Relaxed structures from a DFT study of interstitial Co at the Frank partial of interstitial type in Si (Fd-3m)

They can include metastable forms and reference structures, such as a clean host or a free molecule. Learned potentials proposed many of the starting structures, and made any amorphous part.

The defect in the dipole's cell (CoSi624, charge +1, net moment 2 μB), relaxed in r2SCAN:
625
Lattice="20.0514 -20.3168 -0.0005 20.2121 20.3168 -0.0013 0 0 15.3992" pbc="T T T"
Si 25.359 -12.389 0.02
Si 18.648 -9.756 0.018
Si 14.114 -9.165 0.003
Si 20.897 -9.008 0.039
Si 14.132 -6.773 0.042
Si 25.558 6.786 0.041
Si 18.796 9.019 0.038
Si 25.577 9.178 0.002
Si 21.044 9.768 0.017
Si 14.335 12.4 0.019
Si 25.372 -10.045 0.058
Si 27.657 -9.515 0.102
Si 27.653 -7.132 0.118
Si 20.92 -6.657 0.079
Si 29.917 -6.551 0.13
Si 23.199 -5.969 0.1
Si 16.366 -5.899 0.067
Si 23.24 -3.593 0.14
Si 16.38 -3.518 0.118
Si 11.798 -2.813 0.119
Si 18.657 -2.738 0.128
Si 21.032 2.75 0.127
Si 27.888 2.825 0.118
Si 23.309 3.532 0.117
Si 16.448 3.604 0.14
Si 23.324 5.912 0.066
Si 16.492 5.98 0.1
Si 9.776 6.564 0.132
Si 18.77 6.668 0.078
Si 12.039 7.145 0.119
Si 12.036 9.528 0.102
Si 14.32 10.056 0.058
Si 29.934 -4.152 0.175
Si 25.526 -2.885 0.166
Si 18.707 -0.366 0.192
Si 20.982 0.378 0.191
Si 14.163 2.895 0.167
Si 9.758 4.166 0.176
Si 25.512 -0.463 0.278
Si 14.173 0.473 0.279
Si 11.914 -0.296 0.425
Si 27.771 0.307 0.421
Si 8.302 -1.34 1.47
Si 31.3 1.34 1.468
Si 6.014 -1.137 1.595
Si 33.732 -1.125 1.649
Si 33.578 1.187 1.606
Si 35.841 -2.001 1.729
Co 35.789 0.412 1.691
Si 5.957 1.125 1.654
Si 3.849 1.958 1.737
Si 37.837 1.99 1.73
Si 22.102 18.342 1.729
Si 19.957 19.154 1.748
Si 19.765 -19.157 1.753
Si 17.551 -15.986 1.837
Si 6.388 -4.77 1.839
Si 8.505 -3.637 1.838
Si 31.181 3.652 1.838
Si 33.302 4.787 1.838
Si 22.135 16.002 1.833
Si 24.12 -16.059 1.868
Si 19.755 -15.208 1.853
Si 13.075 -13.203 1.867
Si 26.443 -13.248 1.944
Si 19.751 -12.874 1.897
Si 15.261 -12.23 1.887
Si 21.987 -12.145 1.919
Si 15.271 -9.872 1.925
Si 10.807 -9.577 1.891
Si 17.5 -9.017 1.946
Si 10.855 -7.198 1.887
Si 33.321 -4.733 1.897
Si 35.625 -4.298 1.871
Si 6.364 4.742 1.897
Si 28.835 7.21 1.886
Si 22.192 9.03 1.945
Si 28.885 9.589 1.889
Si 24.42 9.886 1.923
Si 17.706 12.151 1.918
Si 24.431 12.243 1.885
Si 19.941 12.879 1.896
Si 26.614 13.22 1.864
Si 13.25 13.256 1.945
Si 19.941 15.21 1.852
Si 28.739 -10.436 2.031
Si 22.008 -9.808 1.961
Si 24.284 -9.181 1.985
Si 30.997 -7.488 2.04
Si 24.305 -6.817 2.021
Si 17.516 -6.655 1.988
Si 26.585 -6.199 2.047
Si 12.975 -6.033 1.97
Si 19.779 -5.881 2.007
Si 12.966 -3.596 2.034
Si 19.81 -3.517 2.049
Si 15.226 -2.737 2.05
Si 24.462 2.749 2.049
Si 19.879 3.529 2.049
Si 26.722 3.609 2.034
Si 19.912 5.893 2.007
Si 26.714 6.046 1.969
Si 13.105 6.209 2.047
Si 22.174 6.668 1.987
Si 15.385 6.827 2.021
Si 8.695 7.501 2.041
Si 15.407 9.191 1.985
Si 17.683 9.816 1.96
Si 10.954 10.448 2.031
Si 26.619 -3.791 2.082
Si 28.898 -3.148 2.135
Si 22.098 -2.786 2.067
Si 22.121 -0.41 2.124
Si 17.568 0.422 2.124
Si 17.592 2.799 2.067
Si 10.791 3.158 2.136
Si 13.069 3.802 2.083
Si 15.302 -0.341 2.177
Si 24.386 0.354 2.176
Si 28.802 -0.711 2.425
Si 10.877 0.719 2.424
Si 8.827 -0.07 3.333
Si 30.852 0.075 3.351
Si 5.04 -1.929 3.543
Si 34.636 1.938 3.544
Si 32.54 -1.578 3.577
Si 2.886 -1.16 3.646
Si 7.156 1.596 3.574
Si 20.769 -18.339 3.68
Si 36.85 -1.143 3.662
Si 2.853 1.153 3.661
Si 36.839 1.187 3.689
Si 34.517 4.232 3.742
Si 18.937 18.352 3.668
Si 20.834 -15.997 3.774
Si 23.051 -15.259 3.795
Si 16.468 -15.218 3.769
Si 16.43 -12.897 3.809
Si 23.08 -12.945 3.841
Si 18.644 -12.096 3.826
Si 11.953 -10.233 3.817
Si 9.706 -6.544 3.802
Si 5.184 -4.219 3.754
Si 9.727 -4.153 3.786
Si 32.249 -3.868 3.819
Si 7.446 3.882 3.818
Si 29.96 4.164 3.789
Si 29.984 6.556 3.801
Si 32.118 7.719 3.797
Si 27.738 10.246 3.815
Si 21.051 12.109 3.825
Si 27.784 12.611 3.794
Si 16.616 12.949 3.843
Si 23.264 12.916 3.807
Si 23.229 15.238 3.765
Si 16.653 15.262 3.808
Si 18.864 16.009 3.771
Si 25.36 -12.388 3.87
Si 25.373 -10.044 3.908
Si 18.648 -9.755 3.867
Si 14.113 -9.165 3.853
Si 20.897 -9.007 3.889
Si 14.132 -6.773 3.892
Si 20.92 -6.657 3.928
Si 23.199 -5.968 3.949
Si 16.366 -5.899 3.917
Si 23.324 5.912 3.916
Si 16.492 5.98 3.95
Si 18.77 6.668 3.928
Si 25.558 6.786 3.891
Si 18.796 9.019 3.889
Si 25.577 9.178 3.851
Si 21.044 9.768 3.867
Si 14.32 10.056 3.908
Si 14.335 12.4 3.872
Si 27.658 -9.514 3.952
Si 27.653 -7.131 3.969
Si 29.918 -6.55 3.981
Si 29.935 -4.151 4.026
Si 23.241 -3.593 3.989
Si 16.38 -3.518 3.967
Si 25.527 -2.883 4.017
Si 11.798 -2.814 3.969
Si 18.658 -2.738 3.978
Si 18.707 -0.366 4.042
Si 20.982 0.378 4.042
Si 21.032 2.75 3.978
Si 27.888 2.825 3.968
Si 14.162 2.895 4.017
Si 23.309 3.532 3.967
Si 16.448 3.604 3.99
Si 9.758 4.166 4.026
Si 9.776 6.564 3.981
Si 12.039 7.145 3.969
Si 12.036 9.527 3.952
Si 25.513 -0.462 4.128
Si 14.173 0.473 4.129
Si 11.913 -0.296 4.275
Si 27.772 0.311 4.275
Si 8.302 -1.341 5.321
Si 31.401 1.355 5.326
Si 6.014 -1.137 5.446
Si 33.727 -1.121 5.514
Si 5.956 1.125 5.504
Si 33.688 1.137 5.461
Si 19.759 -19.151 5.597
Si 35.835 -1.945 5.584
Si 3.848 1.958 5.587
Si 37.834 2.005 5.619
Si 22.088 18.346 5.577
Si 19.939 19.155 5.596
Si 24.119 -16.059 5.718
Si 17.565 -15.973 5.69
Si 19.764 -15.196 5.704
Si 13.083 -13.214 5.713
Si 19.757 -12.865 5.747
Si 15.262 -12.229 5.738
Si 10.806 -9.577 5.741
Si 10.854 -7.197 5.737
Si 6.387 -4.771 5.689
Si 33.329 -4.731 5.747
Si 35.624 -4.247 5.718
Si 8.505 -3.637 5.688
Si 31.189 3.65 5.688
Si 6.363 4.742 5.746
Si 33.31 4.774 5.684
Si 28.835 7.209 5.736
Si 28.885 9.589 5.739
Si 24.431 12.243 5.736
Si 19.939 12.882 5.745
Si 26.614 13.22 5.715
Si 19.939 15.213 5.703
Si 22.133 16.005 5.683
Si 26.442 -13.249 5.794
Si 21.991 -12.139 5.769
Si 15.271 -9.872 5.775
Si 22.011 -9.804 5.81
Si 24.286 -9.178 5.835
Si 17.5 -9.017 5.796
Si 17.517 -6.655 5.837
Si 12.975 -6.033 5.82
Si 26.714 6.046 5.819
Si 22.174 6.668 5.837
Si 22.192 9.03 5.795
Si 15.407 9.191 5.836
Si 17.683 9.815 5.811
Si 24.421 9.886 5.774
Si 17.706 12.15 5.771
Si 13.25 13.26 5.795
Si 28.739 -10.436 5.881
Si 30.998 -7.489 5.891
Si 24.306 -6.815 5.871
Si 26.586 -6.197 5.897
Si 19.779 -5.881 5.857
Si 26.621 -3.789 5.932
Si 12.966 -3.596 5.884
Si 19.81 -3.517 5.899
Si 22.098 -2.786 5.917
Si 15.226 -2.736 5.899
Si 24.463 2.749 5.899
Si 17.592 2.799 5.917
Si 19.879 3.53 5.899
Si 26.723 3.609 5.884
Si 13.069 3.801 5.933
Si 19.912 5.893 5.857
Si 13.105 6.209 5.897
Si 15.385 6.827 5.871
Si 8.694 7.5 5.891
Si 10.953 10.448 5.881
Si 28.9 -3.144 5.986
Si 22.121 -0.41 5.974
Si 15.302 -0.341 6.027
Si 17.568 0.422 5.974
Si 24.387 0.354 6.027
Si 10.79 3.157 5.986
Si 28.812 -0.705 6.272
Si 10.877 0.718 6.275
Si 8.826 -0.07 7.183
Si 30.862 0.085 7.186
Si 5.035 -1.929 7.391
Si 32.526 -1.588 7.431
Si 7.155 1.597 7.423
Si 34.659 1.943 7.404
Si 20.763 -18.34 7.53
Si 2.88 -1.16 7.494
Si 36.847 -1.147 7.507
Si 2.848 1.153 7.51
Si 36.808 1.165 7.506
Si 18.932 18.35 7.527
Si 20.835 -15.998 7.625
Si 23.052 -15.259 7.646
Si 16.464 -15.22 7.621
Si 5.183 -4.218 7.604
Si 9.727 -4.153 7.637
Si 29.963 4.164 7.636
Si 34.511 4.232 7.604
Si 32.121 7.713 7.642
Si 27.784 12.61 7.644
Si 23.228 15.239 7.614
Si 16.645 15.272 7.646
Si 18.862 16.009 7.623
Si 16.431 -12.899 7.659
Si 23.08 -12.946 7.691
Si 25.359 -12.389 7.719
Si 18.645 -12.095 7.676
Si 11.954 -10.238 7.664
Si 18.649 -9.755 7.718
Si 14.113 -9.165 7.702
Si 20.897 -9.007 7.738
Si 14.132 -6.773 7.741
Si 9.707 -6.545 7.652
Si 32.243 -3.875 7.67
Si 7.445 3.882 7.668
Si 29.985 6.554 7.65
Si 25.558 6.786 7.741
Si 18.796 9.019 7.739
Si 25.578 9.178 7.702
Si 21.044 9.77 7.717
Si 27.738 10.246 7.665
Si 21.05 12.11 7.674
Si 14.334 12.401 7.72
Si 23.263 12.918 7.656
Si 16.613 12.958 7.69
Si 25.372 -10.046 7.758
Si 27.656 -9.517 7.802
Si 27.651 -7.134 7.818
Si 20.921 -6.656 7.778
Si 29.915 -6.554 7.831
Si 23.2 -5.968 7.799
Si 16.366 -5.899 7.766
Si 23.241 -3.592 7.839
Si 16.38 -3.519 7.817
Si 11.798 -2.814 7.819
Si 18.658 -2.738 7.828
Si 21.032 2.75 7.827
Si 27.892 2.826 7.818
Si 23.31 3.532 7.817
Si 16.448 3.605 7.839
Si 23.324 5.912 7.766
Si 16.491 5.981 7.8
Si 9.775 6.564 7.831
Si 18.77 6.669 7.779
Si 12.039 7.145 7.819
Si 12.036 9.527 7.802
Si 14.32 10.057 7.758
Si 29.931 -4.156 7.875
Si 25.528 -2.883 7.866
Si 18.707 -0.366 7.891
Si 20.982 0.378 7.891
Si 14.162 2.895 7.867
Si 9.757 4.166 7.876
Si 25.517 -0.461 7.978
Si 14.173 0.473 7.979
Si 11.914 -0.296 8.125
Si 27.777 0.31 8.124
Si 8.298 -1.341 9.17
Si 31.39 1.355 9.173
Si 6.01 -1.137 9.295
Si 33.675 1.146 9.304
Si 19.754 -19.148 9.45
Si 35.844 -1.949 9.434
Si 33.737 -1.114 9.353
Si 5.955 1.125 9.352
Si 3.846 1.958 9.435
Si 37.824 1.987 9.429
Si 22.09 18.347 9.429
Si 19.943 19.158 9.447
Si 17.565 -15.989 9.535
Si 6.386 -4.77 9.538
Si 8.504 -3.637 9.538
Si 31.187 3.65 9.538
Si 33.305 4.783 9.538
Si 22.132 16.006 9.533
Si 24.12 -16.06 9.567
Si 19.759 -15.198 9.553
Si 13.08 -13.208 9.567
Si 26.442 -13.249 9.643
Si 19.756 -12.867 9.597
Si 15.261 -12.227 9.587
Si 21.991 -12.14 9.618
Si 15.271 -9.871 9.625
Si 10.809 -9.582 9.59
Si 17.5 -9.016 9.646
Si 10.856 -7.201 9.586
Si 33.328 -4.732 9.597
Si 35.624 -4.248 9.567
Si 6.364 4.742 9.596
Si 28.837 7.209 9.586
Si 22.192 9.031 9.645
Si 28.886 9.588 9.589
Si 24.42 9.887 9.623
Si 17.704 12.155 9.618
Si 24.43 12.244 9.585
Si 19.939 12.881 9.596
Si 26.613 13.221 9.564
Si 13.249 13.259 9.644
Si 19.939 15.212 9.552
Si 28.738 -10.437 9.73
Si 22.01 -9.805 9.66
Si 24.285 -9.179 9.685
Si 30.997 -7.49 9.74
Si 24.306 -6.815 9.721
Si 17.517 -6.655 9.687
Si 26.586 -6.198 9.746
Si 12.976 -6.034 9.67
Si 19.779 -5.88 9.706
Si 12.966 -3.596 9.734
Si 19.81 -3.517 9.748
Si 15.226 -2.737 9.749
Si 24.464 2.749 9.748
Si 19.88 3.529 9.748
Si 26.724 3.609 9.733
Si 19.912 5.893 9.706
Si 26.716 6.046 9.669
Si 13.105 6.209 9.747
Si 22.174 6.669 9.687
Si 15.385 6.828 9.721
Si 8.694 7.5 9.741
Si 15.407 9.192 9.685
Si 17.682 9.819 9.66
Si 10.953 10.447 9.73
Si 26.621 -3.79 9.782
Si 28.9 -3.145 9.835
Si 22.098 -2.786 9.767
Si 22.122 -0.41 9.823
Si 17.568 0.422 9.824
Si 17.592 2.799 9.767
Si 10.79 3.158 9.836
Si 13.069 3.802 9.783
Si 15.302 -0.341 9.877
Si 24.387 0.354 9.875
Si 28.813 -0.706 10.124
Si 10.876 0.719 10.124
Si 8.825 -0.07 11.031
Si 30.864 0.085 11.035
Si 5.035 -1.929 11.243
Si 32.527 -1.588 11.264
Si 2.88 -1.16 11.346
Si 36.805 1.165 11.328
Si 7.153 1.597 11.273
Si 34.654 1.942 11.251
Si 20.77 -18.34 11.375
Si 36.847 -1.146 11.36
Si 2.853 1.153 11.361
Si 18.931 18.35 11.376
Si 20.836 -15.997 11.472
Si 23.052 -15.259 11.495
Si 16.465 -15.221 11.461
Si 16.43 -12.9 11.506
Si 23.08 -12.946 11.54
Si 18.644 -12.096 11.525
Si 11.955 -10.238 11.518
Si 9.707 -6.544 11.5
Si 5.184 -4.218 11.454
Si 9.727 -4.153 11.485
Si 32.244 -3.874 11.518
Si 7.445 3.882 11.518
Si 29.962 4.164 11.486
Si 34.511 4.231 11.453
Si 29.985 6.555 11.501
Si 32.122 7.712 11.498
Si 27.738 10.246 11.514
Si 21.05 12.11 11.524
Si 27.784 12.611 11.493
Si 23.263 12.918 11.506
Si 16.613 12.958 11.541
Si 23.228 15.239 11.463
Si 16.645 15.272 11.494
Si 18.862 16.009 11.472
Si 25.359 -12.389 11.569
Si 25.372 -10.046 11.607
Si 18.648 -9.755 11.567
Si 14.113 -9.165 11.553
Si 20.897 -9.007 11.588
Si 14.132 -6.773 11.592
Si 20.92 -6.656 11.628
Si 23.199 -5.968 11.649
Si 16.366 -5.899 11.616
Si 23.324 5.912 11.615
Si 16.492 5.981 11.649
Si 18.77 6.669 11.628
Si 25.558 6.786 11.59
Si 18.796 9.02 11.587
Si 25.578 9.178 11.551
Si 21.044 9.77 11.567
Si 14.319 10.058 11.608
Si 14.334 12.402 11.57
Si 27.656 -9.517 11.652
Si 27.651 -7.135 11.668
Si 29.915 -6.554 11.68
Si 29.932 -4.157 11.724
Si 23.241 -3.593 11.689
Si 16.38 -3.519 11.667
Si 25.527 -2.884 11.716
Si 11.798 -2.814 11.669
Si 18.658 -2.738 11.677
Si 18.707 -0.366 11.741
Si 20.982 0.378 11.741
Si 21.032 2.75 11.677
Si 27.891 2.826 11.668
Si 14.163 2.895 11.717
Si 23.31 3.532 11.666
Si 16.449 3.605 11.689
Si 9.757 4.166 11.726
Si 9.775 6.564 11.681
Si 12.039 7.145 11.669
Si 12.035 9.527 11.652
Si 25.514 -0.462 11.827
Si 14.173 0.473 11.829
Si 11.914 -0.295 11.974
Si 27.772 0.309 11.97
Si 8.302 -1.341 13.019
Si 31.398 1.357 13.025
Si 6.015 -1.137 13.144
Si 33.728 -1.119 13.19
Si 5.956 1.125 13.204
Si 33.687 1.14 13.157
Si 37.845 2.005 13.229
Si 19.766 -19.152 13.298
Si 35.835 -1.944 13.283
Si 3.847 1.958 13.287
Si 22.088 18.346 13.282
Si 19.939 19.155 13.298
Si 24.12 -16.06 13.417
Si 17.565 -15.975 13.381
Si 19.764 -15.196 13.402
Si 13.083 -13.215 13.421
Si 19.756 -12.866 13.446
Si 15.262 -12.23 13.436
Si 10.806 -9.576 13.439
Si 10.854 -7.197 13.436
Si 6.388 -4.77 13.388
Si 33.33 -4.728 13.447
Si 35.625 -4.245 13.416
Si 8.505 -3.637 13.387
Si 31.187 3.651 13.388
Si 6.364 4.742 13.446
Si 33.308 4.772 13.39
Si 28.835 7.21 13.435
Si 28.885 9.589 13.439
Si 24.431 12.243 13.434
Si 19.939 12.882 13.446
Si 26.614 13.22 13.414
Si 19.939 15.214 13.401
Si 22.134 16.005 13.383
Si 26.442 -13.249 13.493
Si 21.991 -12.14 13.468
Si 15.271 -9.872 13.474
Si 22.01 -9.805 13.51
Si 24.285 -9.179 13.535
Si 17.5 -9.017 13.496
Si 17.517 -6.656 13.537
Si 12.975 -6.033 13.519
Si 26.714 6.046 13.519
Si 22.174 6.668 13.536
Si 22.193 9.03 13.494
Si 15.407 9.191 13.534
Si 17.683 9.816 13.509
Si 24.421 9.886 13.473
Si 17.706 12.151 13.466
Si 13.249 13.262 13.494
Si 28.739 -10.436 13.58
Si 30.998 -7.489 13.589
Si 24.305 -6.816 13.571
Si 26.585 -6.199 13.596
Si 19.779 -5.881 13.556
Si 26.618 -3.792 13.631
Si 12.966 -3.596 13.584
Si 19.81 -3.517 13.598
Si 22.098 -2.786 13.617
Si 15.226 -2.736 13.599
Si 24.463 2.749 13.598
Si 17.592 2.799 13.617
Si 19.879 3.53 13.598
Si 26.722 3.609 13.582
Si 13.069 3.802 13.632
Si 19.912 5.893 13.556
Si 13.105 6.209 13.597
Si 15.385 6.827 13.571
Si 8.694 7.5 13.591
Si 10.954 10.448 13.58
Si 28.896 -3.15 13.683
Si 22.121 -0.41 13.673
Si 15.302 -0.341 13.726
Si 17.568 0.422 13.673
Si 24.386 0.353 13.725
Si 10.791 3.158 13.685
Si 28.8 -0.713 13.966
Si 10.877 0.719 13.974
Si 8.827 -0.07 14.882
Si 30.848 0.074 14.868
Si 5.04 -1.929 15.091
Si 32.536 -1.576 15.114
Si 36.857 1.199 15.14
Si 7.157 1.596 15.123
Si 34.658 1.94 15.11
Si 20.765 -18.34 15.23
Si 2.886 -1.159 15.193
Si 36.847 -1.144 15.203
Si 2.85 1.153 15.212
Si 18.935 18.353 15.236
Si 20.834 -15.998 15.322
Si 23.051 -15.26 15.345
Si 16.466 -15.221 15.314
Si 5.184 -4.219 15.303
Si 9.728 -4.152 15.336
Si 29.959 4.167 15.333
Si 34.515 4.231 15.313
Si 32.118 7.719 15.343
Si 27.784 12.611 15.343
Si 23.229 15.237 15.312
Si 16.652 15.265 15.336
Si 18.865 16.009 15.324
Si 16.431 -12.899 15.357
Si 23.079 -12.946 15.39
Si 18.645 -12.096 15.375
Si 11.953 -10.233 15.365
Si 9.706 -6.543 15.351
Si 32.248 -3.865 15.369
Si 7.446 3.882 15.368
Si 29.983 6.558 15.351
Si 27.738 10.246 15.365
Si 21.051 12.109 15.374
Si 23.264 12.916 15.355
Si 16.615 12.951 15.389
